Relaxed point defects in HfTi3Si4O16 (P-4m2)

Each is one defect in a periodic cell, named by the atoms that it adds and removes. Nearby atoms may have rearranged, and its site needn't be the most stable one. Unless it was free, the lattice is the bulk crystal's, which may come from another functional.

One O vacancy (Hf4O63Si16Ti12, charge +2), loosely relaxed in r2SCAN:
95
Lattice="6.3646 6.3646 -5.9095 6.3646 -6.3646 -5.9095 -6.3646 6.3646 -5.9095" pbc="T T T"
O 6.311 5.105 -15.84
Si 6.347 6.342 -14.782
Ti 3.168 9.546 -14.745
O 7.428 3.182 -14.5
O 4.854 3.182 -13.723
O 5.131 6.311 -13.701
Si 6.435 3.181 -13.25
Ti 3.15 6.365 -13.279
O 9.471 1.983 -12.921
O 3.221 8.341 -12.923
O 2.948 1.927 -12.829
O 2.947 4.439 -12.831
Si 3.818 3.183 -12.33
O 6.532 1.997 -12.174
O 6.534 4.366 -12.173
Si 9.471 3.182 -11.836
O 1.981 -0.076 -11.393
O 4.347 0.034 -11.429
O 8.373 -0.036 -11.429
O 10.71 0.027 -11.425
O 4.347 6.326 -11.429
O 1.982 6.439 -11.393
O 4.425 3.183 -10.852
O 2.031 9.547 -10.757
O 8.349 3.182 -10.676
Ti 0.122 9.546 -10.483
Ti -0.223 3.181 -10.38
Si 3.175 0.032 -10.319
Si 9.539 -0.002 -10.316
Ti 6.411 3.182 -10.336
Si 3.175 6.331 -10.318
O 6.347 -1.243 -9.95
O -0.026 1.217 -9.934
O 6.355 1.219 -9.92
O -0.023 5.145 -9.936
O 6.355 5.145 -9.919
O -0.054 7.624 -9.931
O 3.161 1.293 -9.287
O 3.161 5.07 -9.287
O 3.194 -1.19 -9.234
O 9.535 -1.228 -9.241
O 9.543 1.212 -9.242
O 3.194 7.554 -9.235
Ti 3.206 -3.183 -8.858
Si 6.343 -0.016 -8.873
Si -0.017 6.385 -8.874
Si 6.343 6.38 -8.872
Ti 3.276 3.182 -8.709
O 1.276 3.18 -8.631
O 7.498 -3.184 -8.545
O -1.18 3.182 -8.529
O 5.195 3.181 -8.507
O 7.609 3.181 -8.476
O 5.1 -3.183 -8.417
O 1.228 0.009 -7.827
O 5.121 -0.022 -7.799
O 7.564 -0.007 -7.801
O -1.232 6.415 -7.793
O 1.228 6.354 -7.827
O 5.12 6.386 -7.799
Si 0.086 3.181 -7.495
Si 6.353 -3.183 -7.39
Ti 3.164 -0.017 -7.365
Si 6.399 3.182 -7.425
Ti -3.214 6.367 -7.369
Ti 3.164 6.381 -7.365
O 3.107 -1.983 -7.012
O 3.258 1.991 -6.975
O -3.145 4.388 -7.014
O 3.257 4.373 -6.976
O 0.063 2.014 -6.373
O 0.063 4.348 -6.374
O 6.4 -4.332 -6.253
O 6.4 -2.033 -6.254
O 6.378 2.015 -6.319
O 6.379 4.348 -6.319
Hf -0.006 0.014 -5.918
Hf 6.357 0 -5.91
Si -3.12 3.182 -5.932
Si 3.274 3.182 -5.858
Hf -0.007 6.348 -5.918
Hf 6.357 6.364 -5.911
O 2.009 0.034 -5.52
O 4.347 -0.029 -5.516
O 4.338 -3.182 -4.848
O -1.931 3.182 -4.829
O 2.009 3.182 -4.833
O 4.441 3.182 -4.713
Ti -0.004 3.182 -4.509
Si 3.175 0.001 -4.407
O -0.018 1.241 -4.041
O 3.179 -1.212 -3.332
O 3.171 1.228 -3.332
Ti 3.003 3.182 -3.04
O 1.2 0.007 -1.891

One O vacancy (Hf4O63Si16Ti12, charge +1, atomic moments summing to 0.9 μB), loosely relaxed in r2SCAN:
95
Lattice="6.3646 6.3646 -5.9095 6.3646 -6.3646 -5.9095 -6.3646 6.3646 -5.9095" pbc="T T T"
O 6.307 5.085 -15.837
Si 6.346 6.327 -14.78
O 7.431 3.182 -14.492
O 4.854 3.181 -13.731
O 5.129 6.302 -13.7
Ti 3.149 6.372 -13.28
Si 6.433 3.182 -13.246
O 9.472 1.982 -12.919
O 3.218 8.338 -12.918
O 2.954 1.921 -12.831
O 2.955 4.444 -12.833
Si 3.816 3.182 -12.335
O 6.524 1.995 -12.174
O 6.524 4.368 -12.174
Si 9.487 3.182 -11.828
O 1.984 -0.094 -11.399
O 4.348 0.025 -11.427
O 8.369 -0.032 -11.422
O 10.712 0.021 -11.426
O 4.348 6.338 -11.427
O 1.983 6.458 -11.399
O 4.431 3.182 -10.863
O 2.024 9.547 -10.762
O 8.343 3.183 -10.683
Ti 0.119 9.546 -10.494
Si 3.173 0.009 -10.319
Si 9.541 -0.003 -10.319
Ti -0.17 3.181 -10.327
Ti 6.407 3.182 -10.324
Si 3.172 6.353 -10.32
O 6.347 -1.243 -9.944
O -0.023 1.188 -9.932
O 6.359 1.212 -9.925
O -0.021 5.174 -9.933
O 6.359 5.153 -9.925
O -0.058 7.643 -9.927
O 3.161 1.243 -9.27
O 3.159 5.119 -9.272
O 3.192 -1.216 -9.241
O 9.537 -1.231 -9.248
O 9.545 1.203 -9.239
O 3.191 7.579 -9.242
Si 6.345 -0.015 -8.871
Ti -3.169 3.182 -8.862
Si -0.018 6.401 -8.872
Si 6.345 6.379 -8.87
Ti 3.205 -3.183 -8.844
Ti 3.253 3.182 -8.759
O 7.503 -3.183 -8.552
O 1.248 3.18 -8.609
O -1.203 3.181 -8.489
O 5.22 3.181 -8.535
O 7.628 3.181 -8.474
O 5.105 -3.183 -8.425
O 1.22 -0.01 -7.818
O 5.124 -0.021 -7.801
O 7.57 0.004 -7.806
O -1.234 6.426 -7.79
O 1.22 6.373 -7.819
O 5.123 6.385 -7.8
Si 0.071 3.181 -7.477
Si 6.357 -3.183 -7.388
Ti 3.166 -0.001 -7.372
Si 6.402 3.182 -7.438
Ti -3.215 6.358 -7.37
Ti 3.166 6.364 -7.373
O 3.108 -1.983 -7.01
O 3.248 1.974 -6.961
O -3.148 4.391 -7.009
O 3.247 4.389 -6.962
O 0.059 2.012 -6.357
O 0.06 4.351 -6.358
O 6.41 -4.352 -6.287
O 6.41 -2.013 -6.288
O 6.375 2.017 -6.324
O 6.376 4.346 -6.325
Hf 6.357 -6.348 -5.911
Hf -0.004 0.013 -5.915
Hf 6.356 -0.017 -5.91
Si -3.123 3.182 -5.935
Si 3.266 3.182 -5.873
Hf -0.004 6.35 -5.914
O 2.004 0.03 -5.512
O 4.348 -0.023 -5.516
O 4.333 -3.182 -4.837
O -1.93 3.182 -4.837
O 2.004 3.182 -4.835
O 4.432 3.183 -4.719
Ti -0.008 3.182 -4.501
Si 3.177 0.002 -4.41
O -0.018 1.242 -4.035
O 3.181 -1.203 -3.329
O 3.173 1.231 -3.338
Ti 3.001 3.182 -3.054
O 1.206 -0.003 -1.896

One Hf vacancy (Hf3O64Si16Ti12, charge -4), loosely relaxed in r2SCAN:
95
Lattice="6.3646 6.3646 -5.9095 6.3646 -6.3646 -5.9095 -6.3646 6.3646 -5.9095" pbc="T T T"
O 6.364 5.019 -15.656
O 5.1 3.145 -14.312
O 7.629 3.144 -14.314
O 5.141 6.363 -13.703
Si 6.366 3.172 -13.321
Ti 3.189 6.363 -13.296
O 3.166 1.99 -12.91
O 9.562 1.99 -12.91
O 3.164 4.412 -12.88
O 3.166 8.314 -12.879
O 6.366 2.015 -12.197
O 6.367 4.365 -12.234
Si 3.188 3.187 -11.82
Hf 0 6.363 -11.787
O 2.041 -0.003 -11.474
O 10.688 -0.002 -11.474
O 2.016 6.363 -11.44
O 4.366 6.362 -11.406
O 4.41 -0.001 -11.331
O 8.321 -0.002 -11.331
O 4.415 3.165 -10.761
O 8.317 3.165 -10.759
O 1.992 3.167 -10.728
O 1.992 9.562 -10.729
Ti 0 3.015 -10.515
Ti 0.001 9.711 -10.519
Si 3.158 -0.002 -10.321
Si 9.572 -0.002 -10.32
Ti 6.365 3.188 -10.343
Si 3.174 6.363 -10.318
O 6.364 -1.241 -9.905
O 6.364 1.238 -9.906
O 0 5.129 -9.941
O 6.364 5.14 -9.936
O 0 7.598 -9.941
O 0.001 1.341 -9.748
O 3.146 5.099 -9.325
O 3.147 7.628 -9.326
O 3.151 -1.217 -9.236
O 9.58 -1.218 -9.235
O 3.15 1.215 -9.237
O 9.58 1.215 -9.236
Si 0 -0.001 -8.895
Si 6.365 -0.001 -8.865
Ti -3.142 3.221 -8.865
Ti 3.143 3.221 -8.865
Si 0 6.364 -8.865
Ti -3.142 9.506 -8.865
Ti 3.143 9.506 -8.865
O 5.148 -3.216 -8.493
O 7.581 -3.217 -8.494
O 5.148 3.212 -8.493
O 7.582 3.212 -8.493
O -1.263 3.217 -8.406
O 1.265 3.217 -8.405
O 5.021 6.364 -7.982
O 1.224 -0.002 -7.794
O 5.126 0 -7.825
O 7.604 0 -7.825
O -1.234 6.364 -7.788
O 1.235 6.364 -7.788
Si 6.365 -3.208 -7.409
Ti 3.176 -0.001 -7.386
Si 0.001 3.189 -7.412
Si 6.365 3.205 -7.409
Ti -3.348 6.363 -7.212
Ti 3.349 6.363 -7.214
O 3.199 -1.953 -6.971
O 3.199 1.949 -6.969
O -3.197 4.371 -7.002
O 3.197 4.371 -7.001
O 6.365 -1.957 -6.399
O 6.365 1.954 -6.398
O 6.366 -4.324 -6.255
O 0.001 1.997 -6.324
O 0.001 4.348 -6.29
O 6.365 4.323 -6.257
Si 3.177 -3.178 -5.91
Hf 0 -0.001 -5.91
Si -3.176 3.175 -5.91
Si 3.177 3.175 -5.91
Hf 0 6.363 -5.942
O 1.998 -0.002 -5.495
O 4.349 -0.003 -5.531
O -1.95 3.199 -4.851
O 1.951 3.199 -4.85
O 4.374 -3.198 -4.819
O 4.374 3.197 -4.82
Si 3.191 -0.002 -4.408
Ti 0.001 3.174 -4.434
O 0 1.222 -4.027
O 3.22 -1.265 -3.415
O 3.22 1.264 -3.417
Si 0 -0.001 -2.925
O 1.344 -0.001 -2.073

One Ti vacancy (Hf4O64Si16Ti11, charge -4), loosely relaxed in r2SCAN:
95
Lattice="6.3646 6.3646 -5.9095 6.3646 -6.3646 -5.9095 -6.3646 6.3646 -5.9095" pbc="T T T"
O 6.377 5.134 -15.829
O 5.143 3.181 -14.381
O 7.56 3.182 -14.432
O 5.136 6.375 -13.72
Si 6.375 3.182 -13.326
Ti 3.185 6.381 -13.281
O 3.184 1.965 -12.933
O 9.549 1.967 -12.919
O 3.184 4.399 -12.933
O 3.187 8.28 -12.826
O 6.414 1.978 -12.281
O 6.411 4.386 -12.282
Hf 6.383 0.015 -11.819
Si 3.184 3.182 -11.836
O 2.004 0.029 -11.414
O 4.367 0.031 -11.413
O 8.345 0.043 -11.357
O 10.754 0.044 -11.357
O 2.003 6.334 -11.414
O 4.367 6.333 -11.413
O 1.864 3.182 -10.944
O 4.504 3.181 -10.945
O 1.919 9.547 -10.814
O 8.335 3.183 -10.72
Ti 0.02 9.546 -10.36
Si 3.185 -0.061 -10.312
Si 9.549 0.006 -10.313
Ti 0.157 3.182 -10.287
Ti 6.211 3.182 -10.29
Si 3.185 6.425 -10.312
O 6.356 -1.231 -9.919
O -0.007 1.206 -9.938
O 6.376 1.207 -9.938
O -0.007 5.156 -9.937
O 6.377 5.157 -9.937
O 0.013 7.595 -9.919
O 3.185 -1.382 -9.385
O 3.185 7.746 -9.386
O 9.55 -1.225 -9.257
O 9.549 1.192 -9.208
O 3.183 1.031 -9.149
O 3.185 5.333 -9.15
Si 0.004 0 -8.865
Si 6.365 0.001 -8.865
Si 0.004 6.364 -8.865
Ti -3.179 9.546 -8.864
Ti 3.186 -3.183 -8.798
O 1.036 3.182 -8.58
O 5.336 3.183 -8.581
O 5.175 -3.183 -8.521
O 7.591 -3.184 -8.472
O -1.376 3.181 -8.348
O 7.749 3.181 -8.343
O 1.21 -0.011 -7.792
O 5.159 -0.009 -7.792
O 7.597 0.01 -7.811
O -1.228 6.355 -7.811
O 1.21 6.374 -7.792
O 5.159 6.374 -7.792
Si 6.361 -3.183 -7.416
Ti 3.185 0.155 -7.441
Si -0.057 3.182 -7.418
Si 6.428 3.182 -7.418
Ti 3.184 6.208 -7.442
Ti -3.18 6.348 -7.372
O 3.185 -1.969 -7.01
O -3.178 4.448 -6.917
O 3.185 1.862 -6.785
O 3.185 4.501 -6.786
O 6.322 -4.388 -6.372
O 6.323 -1.978 -6.373
O 0.033 2 -6.316
O 6.336 2 -6.317
O 0.033 4.363 -6.317
O 6.337 4.364 -6.317
Hf 6.352 -6.35 -5.911
Si 3.185 -3.183 -5.91
Hf 0.018 -0.015 -5.91
Hf 6.353 -0.015 -5.91
Si -3.179 3.182 -5.91
Si 3.185 3.182 -5.893
O 1.981 -0.045 -5.448
O 4.39 -0.046 -5.447
O -1.913 3.183 -4.904
O 4.399 -3.182 -4.811
O 1.967 3.183 -4.797
O 4.402 3.183 -4.796
Si 3.185 -0.007 -4.404
Ti -0.014 3.182 -4.449
O -0.008 1.23 -4.009
O 3.185 -1.193 -3.299
O 3.185 1.224 -3.348
Ti 3.185 -3.182 -3.023
Si 0.001 -0.001 -2.955
O 1.233 -0.01 -1.901

One Ti vacancy (Hf4O64Si16Ti11, charge -3, atomic moments summing to 0.9 μB), relaxed in r2SCAN:
95
Lattice="6.3646 6.3646 -5.9095 6.3646 -6.3646 -5.9095 -6.3646 6.3646 -5.9095" pbc="T T T"
O 6.375 5.134 -15.832
O 5.144 3.181 -14.38
O 7.563 3.181 -14.432
O 5.138 6.372 -13.716
Si 6.376 3.182 -13.328
Ti 3.185 6.368 -13.283
O 3.184 1.965 -12.933
O 9.549 1.968 -12.918
O 3.184 4.398 -12.934
O 3.186 8.275 -12.821
O 6.42 1.981 -12.276
O 6.419 4.383 -12.277
Hf 6.38 0.012 -11.82
Si 3.184 3.182 -11.835
O 2.003 0.036 -11.408
O 4.367 0.038 -11.407
O 8.349 0.05 -11.363
O 10.751 0.051 -11.363
O 2.002 6.325 -11.407
O 4.368 6.325 -11.407
O 1.86 3.182 -10.948
O 4.509 3.182 -10.949
O 1.914 9.548 -10.818
O 8.336 3.182 -10.721
Ti 0.007 9.546 -10.357
Si 3.185 -0.061 -10.31
Si 9.55 0.008 -10.311
Ti 0.138 3.182 -10.319
Ti 6.231 3.182 -10.32
Si 3.185 6.424 -10.31
O 6.359 -1.229 -9.923
O -0.013 1.213 -9.932
O 6.381 1.212 -9.932
O -0.012 5.151 -9.931
O 6.382 5.151 -9.932
O 0.011 7.593 -9.923
O 3.185 -1.382 -9.388
O 3.185 7.747 -9.39
O 9.55 -1.223 -9.258
O 9.55 1.195 -9.208
O 3.184 1.035 -9.142
O 3.185 5.327 -9.141
Si 0.002 -0.001 -8.866
Si 6.368 -0.001 -8.865
Si 0.002 6.365 -8.865
Ti -3.179 9.546 -8.865
Ti 3.185 -3.182 -8.799
O 1.041 3.181 -8.588
O 5.33 3.182 -8.589
O 5.172 -3.183 -8.522
O 7.59 -3.183 -8.472
O -1.377 3.182 -8.344
O 7.75 3.181 -8.34
O 1.216 -0.015 -7.799
O 5.154 -0.014 -7.798
O 7.596 0.009 -7.807
O -1.226 6.357 -7.807
O 1.216 6.379 -7.799
O 5.155 6.38 -7.798
Si 6.359 -3.183 -7.418
Ti 3.185 0.135 -7.411
Si -0.056 3.182 -7.421
Si 6.427 3.182 -7.421
Ti 3.185 6.228 -7.408
Ti -3.18 6.36 -7.372
O 3.185 -1.969 -7.009
O -3.178 4.452 -6.914
O 3.184 1.856 -6.781
O 3.185 4.505 -6.783
O 6.315 -4.384 -6.367
O 6.316 -1.981 -6.367
O 0.041 2 -6.323
O 6.329 2 -6.322
O 0.042 4.364 -6.323
O 6.328 4.363 -6.323
Hf 6.355 -6.353 -5.909
Si 3.185 -3.182 -5.91
Hf 0.015 -0.013 -5.91
Hf 6.354 -0.013 -5.91
Si -3.179 3.182 -5.91
Si 3.185 3.182 -5.895
O 1.984 -0.052 -5.453
O 4.386 -0.053 -5.453
O -1.908 3.183 -4.908
O 4.398 -3.182 -4.812
O 1.968 3.183 -4.796
O 4.401 3.182 -4.796
Si 3.185 -0.009 -4.402
Ti -0.001 3.182 -4.447
O -0.006 1.229 -4.014
O 3.185 -1.195 -3.298
O 3.185 1.223 -3.349
Ti 3.185 -3.183 -3.021
Si 0.003 0.001 -2.956
O 1.231 -0.008 -1.897

One Si vacancy (Hf4O64Si15Ti12, charge -4), loosely relaxed in r2SCAN:
95
Lattice="6.3646 6.3646 -5.9095 6.3646 -6.3646 -5.9095 -6.3646 6.3646 -5.9095" pbc="T T T"
O 6.344 5.12 -15.854
Si 6.351 6.32 -14.768
O 7.518 3.182 -14.422
O 5.085 3.183 -14.328
O 5.124 6.252 -13.715
Si 6.334 3.182 -13.301
Ti 3.157 6.214 -13.285
O 2.881 1.979 -12.975
O 2.881 4.386 -12.975
O 9.501 1.965 -12.923
O 3.2 8.331 -12.896
Si 1.593 3.182 -12.559
O 6.414 1.997 -12.217
O 6.414 4.369 -12.218
O 0.361 2.028 -12.135
O 0.361 4.336 -12.133
Hf 0.004 0.082 -11.818
Hf 0.004 6.283 -11.816
O 1.998 -0.054 -11.398
O 4.351 0.067 -11.436
O 8.345 0.064 -11.386
O 10.722 0.101 -11.414
O 4.352 6.298 -11.436
O 1.998 6.419 -11.398
O 1.99 3.181 -10.847
O 4.522 3.183 -10.781
O 1.969 9.548 -10.76
O 8.395 3.183 -10.723
Ti 0.013 9.547 -10.379
Si 3.187 -0.007 -10.328
Si 9.545 0.06 -10.321
Ti 0.034 3.183 -10.337
Ti 6.365 3.183 -10.335
Si 3.188 6.372 -10.328
O 6.331 -1.21 -9.922
O -0.042 1.187 -9.896
O 6.339 1.229 -9.905
O 6.339 5.137 -9.905
O -0.041 5.177 -9.895
O -0.021 7.61 -9.945
Ti 3.309 3.182 -9.466
O 3.21 -1.233 -9.284
O 9.569 -1.18 -9.287
O 3.209 7.598 -9.284
O 3.199 1.198 -9.244
O 9.555 1.25 -9.242
O 3.199 5.166 -9.245
Si 6.342 0.009 -8.851
Si -0.014 6.41 -8.859
Si 6.342 6.357 -8.851
Ti -3.168 3.183 -8.807
O 1.215 3.181 -8.611
O -1.23 3.182 -8.518
O 5.111 3.182 -8.457
O 7.565 3.182 -8.467
O 5.06 -3.182 -8.409
O 7.639 -3.182 -8.377
O 1.238 -0.062 -7.831
O 5.133 -0.03 -7.775
O 7.575 0.03 -7.813
O 1.238 6.428 -7.83
O 5.132 6.396 -7.775
O -1.241 6.48 -7.805
Si 0.041 3.182 -7.481
Si 6.338 3.182 -7.408
Ti -3.207 6.515 -7.377
Ti 3.165 0.044 -7.34
Ti 3.164 6.321 -7.341
O 3.136 -1.965 -7.014
O -3.164 4.398 -6.987
O 3.149 1.873 -6.82
O 3.148 4.492 -6.822
O 0.031 1.921 -6.514
O 0.031 4.445 -6.515
O 6.352 1.991 -6.32
O 6.353 4.374 -6.32
Si 3.215 -3.182 -5.935
Hf -0.01 0.029 -5.929
Si -3.156 3.183 -5.913
Si 3.139 3.183 -5.873
Hf -0.01 6.336 -5.929
O 1.98 -0.065 -5.477
O 4.359 -0.103 -5.504
O 4.479 -3.183 -4.933
O -1.953 3.182 -4.816
O 4.407 3.184 -4.826
O 1.974 3.184 -4.735
Si 3.181 -0.06 -4.412
O -0.033 1.21 -4.012
Ti -0.145 3.183 -3.825
O 3.204 1.181 -3.379
O 3.191 -1.249 -3.333
Ti -3.168 3.182 -2.966
Ti 3.166 3.183 -3.035
O 1.211 -0.029 -1.904

One Si vacancy (Hf4O64Si15Ti12, charge -3, atomic moments summing to 0.9 μB), loosely relaxed in r2SCAN:
95
Lattice="6.3646 6.3646 -5.9095 6.3646 -6.3646 -5.9095 -6.3646 6.3646 -5.9095" pbc="T T T"
O 6.342 5.124 -15.858
Si 6.35 6.326 -14.773
O 7.519 3.182 -14.421
O 5.094 3.183 -14.341
O 5.123 6.261 -13.72
Si 6.333 3.182 -13.301
Ti 3.162 6.249 -13.294
O 2.899 1.976 -12.969
O 2.898 4.389 -12.969
O 9.499 1.966 -12.925
O 3.194 8.332 -12.893
Si 1.659 3.183 -12.565
O 6.408 1.998 -12.216
O 6.409 4.368 -12.216
O 0.383 2.056 -12.126
O 0.383 4.309 -12.126
O 1.987 -0.038 -11.404
O 4.345 0.055 -11.444
O 8.345 0.065 -11.389
O 10.722 0.104 -11.413
O 4.345 6.309 -11.444
O 1.987 6.403 -11.404
O 1.97 3.182 -10.854
O 4.512 3.183 -10.769
O 1.967 9.548 -10.755
O 8.402 3.183 -10.719
Ti 0.009 9.547 -10.362
Si 3.183 -0.006 -10.333
Si 9.542 0.058 -10.321
Ti 0.025 3.182 -10.299
Ti 6.374 3.183 -10.348
Si 3.183 6.371 -10.333
O 6.333 -1.213 -9.917
O -0.042 1.186 -9.914
O 6.333 1.232 -9.905
O 6.333 5.134 -9.905
O -0.041 5.178 -9.913
O -0.023 7.606 -9.949
Ti 3.355 3.182 -9.42
O 3.203 -1.23 -9.287
O 9.569 -1.176 -9.28
O 3.192 1.208 -9.258
O 3.192 5.157 -9.259
O 3.203 7.595 -9.287
O 9.554 1.249 -9.238
Si 6.34 0.01 -8.853
Si -0.015 6.403 -8.863
Si 6.34 6.356 -8.852
Ti -3.173 3.182 -8.81
O 1.213 3.181 -8.613
O -1.227 3.182 -8.519
O 7.566 3.182 -8.47
O 5.062 -3.182 -8.404
O 7.65 -3.182 -8.359
O 5.11 3.182 -8.448
O 1.234 -0.06 -7.833
O 5.132 -0.034 -7.771
O 7.57 0.033 -7.808
O 1.234 6.426 -7.833
O 5.132 6.399 -7.771
O -1.242 6.47 -7.81
Si 0.042 3.182 -7.474
Si 6.345 3.182 -7.408
Ti -3.203 6.481 -7.385
Ti 3.154 0.041 -7.338
Ti 3.154 6.324 -7.339
O 3.135 -1.966 -7.016
O -3.17 4.397 -6.984
O 3.15 1.875 -6.829
O 3.149 4.49 -6.83
O 0.03 1.921 -6.51
O 0.03 4.445 -6.512
O 6.351 1.998 -6.316
O 6.352 4.367 -6.316
Hf 6.358 -6.333 -5.914
Si 3.218 -3.182 -5.937
Hf -0.011 0.033 -5.927
Hf 6.358 -0.032 -5.913
Si -3.158 3.183 -5.907
Si 3.136 3.183 -5.876
Hf -0.012 6.332 -5.927
O 1.981 -0.066 -5.48
O 4.358 -0.105 -5.504
O 4.491 -3.183 -4.944
O -1.949 3.182 -4.817
O 4.406 3.183 -4.826
O 1.98 3.183 -4.728
Si 3.178 -0.059 -4.412
O -0.031 1.214 -4.008
Ti -0.165 3.183 -3.837
O 3.204 1.176 -3.372
O 3.19 -1.249 -3.329
Ti -3.179 3.182 -2.961
Ti 3.175 3.182 -3.043
O 1.206 -0.032 -1.899

One interstitial O atom (Hf4O65Si16Ti12, charge -2), loosely relaxed in r2SCAN:
97
Lattice="6.3646 6.3646 -5.9095 6.3646 -6.3646 -5.9095 -6.3646 6.3646 -5.9095" pbc="T T T"
O 6.351 5.156 -15.843
Si 6.342 6.367 -14.77
O 5.249 3.309 -14.504
O 7.623 3.203 -14.366
O 5.113 6.368 -13.718
Si 6.372 3.202 -13.336
Ti 3.157 6.295 -13.257
O 3.597 2.144 -13.198
O 9.564 1.963 -12.909
O 3.168 8.276 -12.862
O 3.086 4.354 -12.849
O 6.327 2.003 -12.264
O 6.309 4.352 -12.207
Si 3.157 9.556 -11.852
Hf 0.105 0.016 -11.795
Si 3.091 2.988 -11.81
Si 9.529 3.175 -11.828
Hf 6.349 6.365 -11.819
O 2.448 1.364 -11.546
O 4.378 -0.041 -11.37
O 8.399 0 -11.434
O 10.776 0.001 -11.398
O 4.34 6.325 -11.412
O 1.97 6.367 -11.365
O 8.277 3.147 -10.796
O 4.334 3.131 -10.714
O 1.929 3.451 -10.66
O 1.95 9.484 -10.743
Si 3.045 0.088 -10.411
Ti 6.326 3.182 -10.358
Ti -0.01 9.577 -10.37
Si 9.575 0.015 -10.321
Ti -0.007 3.226 -10.339
Si 3.174 6.381 -10.304
O 6.4 -1.219 -9.924
O 0.092 1.218 -9.934
O 6.375 1.225 -9.948
O -0.078 5.172 -9.922
O 6.379 5.153 -9.906
O -0.044 7.615 -9.912
O 9.536 1.235 -9.261
O 9.54 -1.201 -9.236
O 3.174 -1.132 -9.212
O 3.114 1.2 -9.178
O 3.226 5.202 -9.191
O 3.213 7.607 -9.248
Ti 3.182 -3.104 -8.891
Si 6.37 0.012 -8.87
Ti 3.158 3.212 -8.872
Ti -3.127 9.535 -8.894
Si -0.041 6.388 -8.849
O 5.155 -3.154 -8.507
O 7.579 -3.213 -8.472
O -1.182 3.14 -8.533
O 5.133 3.172 -8.507
O 7.55 3.188 -8.489
O 1.217 3.205 -8.444
O 1.181 -0.019 -7.782
O 5.146 0.027 -7.817
O 7.581 0.013 -7.791
O -1.245 6.349 -7.771
O 1.213 6.375 -7.815
O 5.183 6.392 -7.777
Si 6.354 -3.164 -7.413
Ti 3.173 0.017 -7.433
Si -0.02 3.182 -7.407
Si 6.335 3.192 -7.42
Ti 3.214 6.388 -7.386
Ti -3.195 6.524 -7.162
O -3.096 4.308 -7.13
O 3.191 -1.975 -7.006
O 3.167 1.992 -7
O 3.188 4.411 -6.992
O 6.318 -4.325 -6.299
O 6.335 -1.975 -6.33
O -0.059 2.008 -6.308
O 6.348 2.02 -6.316
O -0.023 4.359 -6.312
O 6.259 4.367 -6.327
Hf 6.341 0.02 -5.906
Si 3.151 3.195 -5.919
Hf 0.005 6.366 -5.916
O 4.338 0.027 -5.55
O 1.98 0.005 -5.541
O -4.342 5.607 -5.505
O 1.924 3.198 -4.859
O 4.38 -3.209 -4.845
O -2.007 3.249 -4.826
O 4.354 3.186 -4.827
Si 3.162 -0.022 -4.445
Ti -0.017 3.196 -4.438
O -0.01 1.232 -4.021
O 3.158 -1.315 -3.501
O 3.144 1.202 -3.404
Ti 3.185 -3.145 -2.962
Si 0.029 0.023 -2.94
O 1.258 0.06 -1.864

One interstitial O atom (Hf4O65Si16Ti12, charge -1, atomic moments summing to 0.9 μB), loosely relaxed in r2SCAN:
97
Lattice="6.3646 6.3646 -5.9095 6.3646 -6.3646 -5.9095 -6.3646 6.3646 -5.9095" pbc="T T T"
O 6.1 5.116 -15.784
Si 6.32 6.354 -14.771
O 5.186 3.177 -14.45
O 7.597 3.251 -14.381
O 5.123 6.45 -13.684
Si 6.365 3.197 -13.333
Ti 3.179 6.421 -13.287
O 3.381 2.163 -13.063
O 9.548 1.998 -12.908
O 3.198 4.508 -12.878
O 3.172 8.37 -12.912
O 6.364 2.015 -12.239
O 6.297 4.367 -12.228
Hf 0.1 0.012 -11.789
Si 3.19 3.252 -11.849
O 2.19 0.864 -11.68
O 4.327 -0.076 -11.446
O 8.379 0.019 -11.426
O 10.746 0.056 -11.449
O 2.007 6.412 -11.404
O 4.369 6.429 -11.391
O 1.813 -0.908 -10.97
O 8.308 3.196 -10.753
O 1.955 3.264 -10.783
O 4.367 3.168 -10.729
O 1.973 9.459 -10.715
Si 3.077 -0.011 -10.385
Ti -0.012 3.198 -10.369
Ti 6.355 3.191 -10.358
Ti -0.036 9.571 -10.356
Si 9.573 0.031 -10.341
Si 3.185 6.395 -10.306
O 6.354 1.23 -9.951
O 6.382 -1.215 -9.928
O 0.053 1.209 -9.934
O 6.356 5.145 -9.939
O -0.004 5.155 -9.936
O 0.002 7.606 -9.929
O 9.566 -1.195 -9.275
O 3.13 1.192 -9.251
O 9.548 1.24 -9.255
O 3.189 5.159 -9.255
O 3.353 -1.167 -9.16
O 3.199 7.591 -9.213
Ti 3.193 -3.138 -8.85
Si 6.373 0.017 -8.873
Ti 3.174 3.173 -8.891
Si 0.016 6.38 -8.871
Ti -3.185 3.227 -8.84
O 5.177 -3.181 -8.516
O 7.606 -3.178 -8.454
O -1.199 3.176 -8.5
O 1.215 3.195 -8.507
O 5.131 3.168 -8.505
O 7.547 3.204 -8.491
O 1.203 -0.06 -7.828
O 7.602 0.027 -7.815
O 5.172 0.058 -7.79
O -1.212 6.389 -7.813
O 1.235 6.375 -7.805
O 5.156 6.375 -7.809
Si 6.364 -3.169 -7.413
Ti 3.2 -0.004 -7.446
Si 0.009 3.191 -7.422
Si 6.332 3.199 -7.414
Ti 3.216 6.386 -7.375
Ti -3.156 6.505 -7.405
O -3.186 4.395 -7.053
O 3.204 -1.962 -6.985
O 3.154 1.984 -7.03
O 3.182 4.406 -6.998
O 6.269 -4.329 -6.303
O 6.351 -1.977 -6.331
O 0.018 2.022 -6.314
O 6.368 2.028 -6.311
O 0.01 4.371 -6.329
O 6.246 4.362 -6.309
Si 3.176 -3.171 -5.901
Hf -0.002 0.012 -5.916
Hf 6.37 0.025 -5.913
Si -3.201 3.224 -5.917
Si 3.154 3.183 -5.933
Hf -0.014 6.372 -5.916
O 2 0.002 -5.53
O 4.365 0.034 -5.52
O 4.378 -3.165 -4.809
O 4.35 3.133 -4.829
O -1.975 3.225 -4.842
O 1.953 3.194 -4.833
Si 3.18 -0.001 -4.438
Ti -0.015 3.194 -4.445
O 0.034 1.234 -4.014
O 3.187 -1.22 -3.38
O 3.16 1.204 -3.345
Si 0.009 0 -2.957
Ti 3.21 3.22 -3.001
O 1.237 -0.039 -1.891
